Relaxed surfaces of LaScO3 (Pnma)

Miller indices refer to the conventional cell with roughly a = 5.8 Å, b = 8.1 Å, c = 5.7 Å. A slab's termination, or an adsorbate's site, needn't be the most stable one. Unless it was free, the lattice is the bulk crystal's, which may come from another functional.

A (100) slab (8 La, 24 O and 8 Sc atoms), relaxed in r2SCAN+rVV10:
40
Lattice="5.666 0 0 0 8.0729 0 0 0 26.6609" pbc="T T F"
O 4.735 4.155 8.124
O 4.735 7.954 8.124
O 2.291 6.055 8.742
La 5.522 2.018 8.835
O 3.176 2.018 9.134
Sc 2.961 4.138 9.059
Sc 2.961 7.972 9.059
La 5.657 6.055 9.157
O 1.163 0.384 10.147
O 1.163 3.652 10.147
O 3.912 4.448 10.777
O 3.912 7.661 10.777
La 2.699 2.018 11.596
O 0.527 6.055 11.698
O 5.107 2.018 11.95
Sc 5.661 4.06 11.855
Sc 5.661 8.05 11.855
La 2.853 6.055 12.223
O 1.646 0.402 13.064
O 1.646 3.634 13.064
O 4.479 4.439 13.597
O 4.479 7.671 13.597
La 0.02 2.018 14.438
O 2.274 6.055 14.711
Sc 2.828 0.023 14.806
Sc 2.828 4.013 14.806
O 3.36 2.018 14.963
La 5.532 6.055 15.065
O 1.079 0.412 15.884
O 1.079 3.625 15.884
O 3.996 4.42 16.514
O 3.996 7.689 16.514
La 2.824 2.018 17.504
O 0.343 6.055 17.527
Sc 0.128 0.101 17.602
Sc 0.128 3.935 17.602
La 2.689 6.055 17.826
O 5.124 2.018 17.919
O 1.902 0.119 18.537
O 1.902 3.918 18.537

A (121) slab (16 La, 48 O and 16 Sc atoms), relaxed in r2SCAN+rVV10:
80
Lattice="8.0904 0 0 -0.1541 11.4281 0 0 0 26.6899" pbc="T T F"
O 5.925 3.351 8.115
O 1.837 5.129 8.19
O 6.067 9.122 8.19
O 1.795 10.887 8.164
O 4.033 6.924 8.628
La 7.957 4.312 9.019
La 4.033 4.42 8.963
O 4.155 0.963 9.132
Sc 2.059 1.197 9.084
Sc 6.091 1.61 9.108
Sc 2.067 6.931 9.102
Sc 5.953 7.342 9.124
La 4.071 10.002 9.116
O 0.103 1.9 9.163
La 0.026 9.834 9.191
O -0.025 7.197 9.358
O 2.236 8.817 10.112
O 5.857 5.459 10.165
O 6.397 11.211 10.202
O 2.593 3.01 10.278
O 1.785 0.285 10.843
O 5.522 8.356 10.772
O 5.859 2.52 10.872
O 2.303 6.019 10.862
O 0.051 4.188 11.396
La 3.902 1.503 11.816
La 8.047 1.554 11.769
O -0.032 9.414 11.847
Sc 2.073 4.237 11.916
Sc 6.129 4.317 11.923
Sc 1.983 9.932 11.903
Sc 6.041 10.029 11.893
O 3.996 10.524 11.915
La 0.215 7.04 11.964
La 4.162 6.985 12.098
O 4.105 4.372 12.428
O 1.784 2.525 13.05
O 6.39 6.095 12.992
O 2.373 8.234 13.049
O 6.708 0.178 13.16
O 1.537 5.502 13.53
O 6.461 3.155 13.64
O 5.718 8.874 13.641
O 1.701 11.013 13.698
O 4.14 1.307 14.262
La 3.929 10.123 14.592
La 7.876 10.068 14.726
Sc 2.115 1.362 14.767
Sc 6.171 1.443 14.774
O 4.095 6.584 14.775
Sc 2.049 7.079 14.796
Sc 6.107 7.176 14.787
O 0.032 7.694 14.843
La 0.197 4.126 14.921
La 4.343 4.177 14.874
O 0.103 1.491 15.294
O 2.386 3.159 15.818
O 6.459 5.395 15.847
O 5.788 11.089 15.828
O 2.568 8.752 15.918
O 5.652 2.67 16.412
O 2.387 0.221 16.525
O 1.693 5.897 16.488
O 5.854 8.291 16.578
O 0.025 9.911 17.332
O 0.052 3.78 17.526
La -0.026 7.274 17.499
Sc 2.154 4.069 17.582
Sc 6.186 4.483 17.605
O 4.09 4.716 17.558
La 4.02 7.106 17.574
Sc 2.137 9.766 17.566
Sc 6.024 10.177 17.588
La 4.211 1.26 17.727
La 0.287 1.368 17.671
O 4.058 10.184 18.062
O 6.407 0.551 18.5
O 6.296 6.222 18.526
O 2.023 7.986 18.5
O 2.319 2.329 18.575

A (001) slab (8 La, 24 O and 8 Sc atoms), relaxed in r2SCAN+rVV10:
40
Lattice="5.775 0 0 0 8.0729 0 0 0 26.4538" pbc="T T F"
O 3.764 4.103 8.132
O 3.764 8.007 8.132
O 0.334 2.018 8.439
La 2.747 2.018 8.802
La 2.75 6.055 8.933
Sc 5.583 0.079 8.996
Sc 5.583 3.958 8.996
O 0.209 6.055 9.129
O 1.674 0.293 10.166
O 1.674 3.743 10.166
O 4.715 0.366 10.748
O 4.715 3.67 10.748
O 3.188 6.055 11.201
La 0.309 2.018 11.77
Sc 2.937 4.049 11.797
La 5.64 6.055 11.814
Sc 2.937 8.06 11.797
O 2.759 2.018 12.335
O 1.271 4.508 12.995
O 1.271 7.602 12.995
O 4.159 4.508 13.459
O 4.159 7.602 13.459
O 5.646 2.018 14.118
La 2.753 6.055 14.64
La 3.197 2.018 14.684
Sc 0.049 4.049 14.656
Sc 0.049 8.06 14.656
O 0.301 6.055 15.252
O 1.828 0.366 15.706
O 1.828 3.67 15.706
O 4.562 0.293 16.288
O 4.562 3.743 16.288
O 3.096 6.055 17.325
Sc 2.695 0.079 17.458
Sc 2.695 3.958 17.458
La 5.638 6.055 17.521
La 5.635 2.018 17.652
O 3.222 2.018 18.014
O 0.877 4.103 18.322
O 0.877 8.007 18.322

A (101) slab (12 La, 36 O and 12 Sc atoms), relaxed in r2SCAN+rVV10:
60
Lattice="8.0729 0 0 0 8.0904 0 0 0 27.7728" pbc="T T F"
O 0.569 1.702 7.839
O 3.467 1.702 7.839
La 2.018 3.532 8.135
La 2.018 0.044 8.226
O 2.018 5.836 8.908
O 0.091 3.893 9.586
O 3.946 3.893 9.586
Sc 4.116 1.842 9.776
Sc 7.993 1.842 9.776
Sc 0.044 5.831 9.97
Sc 3.993 5.831 9.97
O 6.055 1.591 10.064
O 0.332 7.863 10.127
O 3.704 7.863 10.127
O 2.018 1.963 10.185
O 6.055 5.944 10.33
La 6.055 3.789 11.694
La 6.055 7.962 11.712
O 4.224 2.309 11.901
O 7.885 2.309 11.901
O 0.535 5.601 11.867
O 3.501 5.601 11.867
La 2.018 3.58 11.971
La 2.018 7.789 12.01
O 6.055 5.322 13.529
O 4.439 7.889 13.457
O 7.671 7.889 13.457
O 2.018 1.499 13.552
Sc 0 1.83 13.886
Sc 4.036 1.83 13.886
Sc 0 5.875 13.886
Sc 4.036 5.875 13.886
O 6.055 2.161 14.22
O 2.018 6.428 14.243
O 0.402 3.861 14.316
O 3.634 3.861 14.316
La 6.055 0.08 15.802
La 6.055 3.961 15.763
O 0.188 1.351 15.872
O 3.849 1.351 15.872
O 4.572 6.15 15.906
O 7.538 6.15 15.906
La 2.018 3.788 16.061
La 2.018 7.962 16.079
O 2.018 5.806 17.442
O 6.055 1.697 17.587
O 4.369 3.888 17.646
O 7.741 3.888 17.646
O 2.018 2.069 17.709
Sc 4.08 5.919 17.803
Sc 8.029 5.919 17.803
Sc 0.079 1.818 17.996
Sc 3.957 1.818 17.996
O 4.127 7.857 18.187
O 7.982 7.857 18.187
O 6.055 5.914 18.865
La 6.055 3.616 19.547
La 6.055 0.128 19.638
O 4.606 1.958 19.933
O 7.504 1.958 19.933

A (100) slab (12 La, 36 O and 12 Sc atoms), relaxed in r2SCAN+rVV10 with the first 24 atoms held:
60
Lattice="5.666 0 0 0 8.0729 0 0 0 32.4359" pbc="T T F"
O 1.676 0.418 13.066
O 1.676 3.619 13.066
O 4.509 4.454 13.595
O 4.509 7.655 13.595
La 0.06 2.018 14.525
O 2.281 6.055 14.594
Sc 2.833 0 14.774
Sc 2.833 4.036 14.774
O 3.385 2.018 14.954
La 5.606 6.055 15.024
O 1.157 0.418 15.953
O 1.157 3.619 15.953
O 3.99 4.454 16.483
O 3.99 7.655 16.483
La 2.773 2.018 17.412
O 0.552 6.055 17.482
Sc 0 0 17.662
Sc 0 4.036 17.662
O 5.114 2.018 17.842
La 2.893 6.055 17.911
O 1.676 0.418 18.841
O 1.676 3.619 18.841
O 4.509 4.454 19.37
O 4.509 7.655 19.37
O 4.779 4.155 8.123
O 4.779 7.954 8.123
La 5.56 2.018 8.842
O 2.334 6.055 8.759
Sc 2.999 4.13 9.048
Sc 2.999 7.979 9.048
O 3.205 2.018 9.112
La 0.031 6.055 9.167
O 1.202 0.383 10.155
O 1.202 3.653 10.155
O 3.95 4.427 10.769
O 3.95 7.683 10.769
La 2.735 2.018 11.598
O 0.546 6.055 11.702
Sc 0.023 4.046 11.867
Sc 0.023 8.064 11.867
O 5.134 2.018 11.973
La 2.884 6.055 12.173
La 0.051 2.018 20.263
O 2.301 6.055 20.463
Sc 2.856 0.009 20.569
Sc 2.856 4.027 20.569
O 3.379 2.018 20.734
La 5.568 6.055 20.838
O 1.117 0.39 21.667
O 1.117 3.646 21.667
O 4.035 4.42 22.281
O 4.035 7.689 22.281
La 2.864 2.018 23.269
O 0.372 6.055 23.324
Sc 0.166 0.093 23.388
Sc 0.166 3.943 23.388
La 2.727 6.055 23.594
O 5.167 2.018 23.677
O 1.946 0.119 24.313
O 1.946 3.918 24.313

A (121) slab (24 La, 72 O and 24 Sc atoms), relaxed in r2SCAN+rVV10 with the first 42 atoms held:
120
Lattice="8.0904 0 0 -0.1541 11.4281 0 0 0 32.404" pbc="T T F"
O 6.698 0.172 13.156
O 1.546 5.508 13.534
O 6.515 3.135 13.641
O 5.697 8.849 13.64
O 1.726 11.043 13.712
O 4.153 1.376 14.216
La 3.909 10.134 14.62
O 4.091 6.566 14.739
La 7.87 10.073 14.68
Sc 2.138 1.409 14.773
Sc 6.183 1.409 14.773
Sc 2.061 7.123 14.773
Sc 6.106 7.123 14.773
O 0.031 7.68 14.808
La 0.213 4.112 14.927
La 4.342 4.172 14.867
O 0.123 1.442 15.331
O 2.396 3.202 15.835
O 6.515 5.396 15.907
O 5.697 11.111 15.906
O 2.576 8.738 16.013
O 5.668 2.645 16.391
O 2.547 0.272 16.498
O 1.729 5.987 16.497
O 5.849 8.18 16.569
O 0.031 9.941 17.073
La 3.902 7.211 17.537
La -0.059 7.271 17.477
O 0.123 3.703 17.596
Sc 2.138 4.26 17.63
Sc 6.183 4.26 17.63
Sc 2.061 9.974 17.63
Sc 6.106 9.974 17.63
La 0.374 1.309 17.724
O 4.153 4.817 17.665
La 4.336 1.249 17.784
O 4.091 10.007 18.188
O 6.518 0.34 18.692
O 2.547 2.533 18.764
O 1.729 8.248 18.763
O 6.698 5.875 18.87
O 1.546 11.21 19.248
O 5.927 3.351 8.111
O 1.841 5.135 8.192
O 6.07 9.118 8.192
O 1.795 10.884 8.168
O 4.034 6.929 8.631
La 7.959 4.313 9.013
La 4.034 4.419 8.958
O 4.156 0.966 9.118
Sc 2.06 1.197 9.08
Sc 6.093 1.608 9.101
Sc 2.07 6.934 9.109
Sc 5.957 7.339 9.122
La 4.072 10.003 9.117
O 0.104 1.899 9.157
La 0.025 9.834 9.198
O -0.023 7.195 9.364
O 2.237 8.821 10.121
O 5.851 5.455 10.168
O 6.394 11.207 10.2
O 2.593 3.015 10.276
O 1.783 0.292 10.842
O 5.534 8.348 10.774
O 5.866 2.517 10.866
O 2.309 6.027 10.871
O 0.056 4.198 11.383
La 3.903 1.51 11.811
La 8.045 1.558 11.767
Sc 2.073 4.243 11.918
Sc 6.138 4.304 11.922
O -0.029 9.42 11.859
Sc 1.99 9.95 11.904
Sc 6.029 10.02 11.896
O 3.998 10.529 11.898
La 0.212 7.041 11.971
La 4.171 6.987 12.099
O 4.112 4.347 12.44
O 6.392 6.071 12.985
O 1.757 2.545 13.057
O 2.391 8.266 13.064
O 5.854 3.117 19.34
O 6.488 8.838 19.347
O 1.853 5.312 19.418
O 4.133 7.035 19.964
La 4.074 4.396 20.305
La -0.058 4.341 20.433
O 4.247 0.853 20.506
Sc 2.215 1.362 20.508
Sc 6.255 1.433 20.5
O 0.183 1.962 20.545
Sc 2.107 7.079 20.482
Sc 6.171 7.14 20.486
La 0.2 9.824 20.637
La 4.341 9.873 20.593
O 0.099 7.185 21.021
O 5.935 5.356 21.533
O 2.378 8.866 21.538
O 2.71 3.034 21.63
O 6.461 11.091 21.562
O 5.652 8.368 22.128
O 1.85 0.176 22.204
O 2.394 5.928 22.236
O 6.007 2.562 22.283
O 0.177 4.187 23.039
La 0.129 1.548 23.206
O 0.05 9.483 23.247
La 4.172 1.38 23.287
Sc 2.288 4.044 23.282
Sc 6.175 4.448 23.295
Sc 2.151 9.775 23.303
Sc 6.185 10.185 23.323
O 4.089 10.417 23.286
La 4.21 6.963 23.446
La 0.285 7.07 23.391
O 4.211 4.453 23.773
O 6.45 0.499 24.236
O 2.174 2.264 24.212
O 6.404 6.247 24.212
O 2.318 8.032 24.293
